Computed properties of Hf2TaN (Cmmm)

This crystal was derived from Hf2ZrN (Cmmm; itself a constructed crystal) by replacing Zr by Ta.

r2SCAN: meta-GGA DFT (our DFT code), gave the structure
HSE06: hybrid DFT (our DFT code), relaxed for itself

Computing times, on virtual CPUs of a shared AMD EPYC server
Method | k-points | One run
r2SCAN (our DFT code) | 8×8×11 | 46 s on 1 CPU
r2SCAN (VASP) | 8×8×11 | not given
r2SCAN+SOC (our DFT code) | 8×8×11 | 92 s on 1 CPU
OFR2 (VASP) | 8×8×11 | not given
HISS (our DFT code) | 7×7×9 | 38 s on 4 CPUs
HSE06 (our DFT code) | 7×7×9 | 34 s on 4 CPUs
One run is the wall time to compute the 4-atom cell from scratch, at fixed geometry with those k-points, plus any analysis of its bands, orbitals and charges, which differs between methods.

The plasma energy is the unscreened one, from the bands' slopes on the Fermi surface, which was sampled on a fine grid of its own, and not on the k-mesh. It is not the plasmon's energy, which is shifted by transitions between bands. Among metals that have been measured, Drude fits to optical data mostly come within 10% of such values for simple and noble metals. They are up to about 40% lower for transition metals and their compounds, and lower still for strongly correlated ones. The mean over directions is a root mean square. Spin-orbit coupling can matter with Hf and Ta: in tests on metals with 5d elements, it lowered the plasma energy by 5% typically and 17% at most. The product ρλ of resistivity and mean free path follows from the Fermi surface alone, which was sampled on a fine grid of its own, and not on the k-mesh. It assumes one mean free path λ for all electrons, and gives neither ρ nor λ by itself. The smaller it is, the less resistivity a thin film's or wire's surfaces add. As a guide to real films it is rough: among metals that have been measured, fits to resistivity against thickness match it for some, and are larger for most, at times tenfold. The mean over directions is a harmonic one. Spin-orbit coupling can matter with Hf and Ta: in tests on W and Pt, it raised ρλ by 10 to 25%. HSE06 tends to make a metal's bands too wide and its moments too large, so a GGA is often nearer to measurement.

The crystal is orthorhombic (Cmmm). Its primitive cell in extended XYZ format, in Å:
4
Lattice="2.3661 -4.4519 0 2.3661 4.4519 0 0 0 3.0722" pbc="T T T"
N 0 0 1.536
Ta 2.366 0 1.536
Hf 2.366 -2.96 0
Hf 2.366 2.96 0

At 0 K, PBEsol in our DFT code finds an imaginary vibration in a supercell of 144 atoms, which may only come from too few k-points, though HSE06 finds no imaginary vibration at the zone centre.

Method | Formation energy (eV/atom) | Volume per atom (Å³) | Drude plasma energy (mean over directions), in eV | Resistivity times mean free path, ρλ (mean over directions), in 10⁻¹⁶ Ω m²
r2SCAN | −0.845 | 16.18 | 4.11 | 16.1
HSE06 | −0.807 | 16.22 | n/a | n/a

It has no band gap in r2SCAN, and the states at the Fermi level are mainly Hf d and Ta d. It has none in HISS or HSE06 either.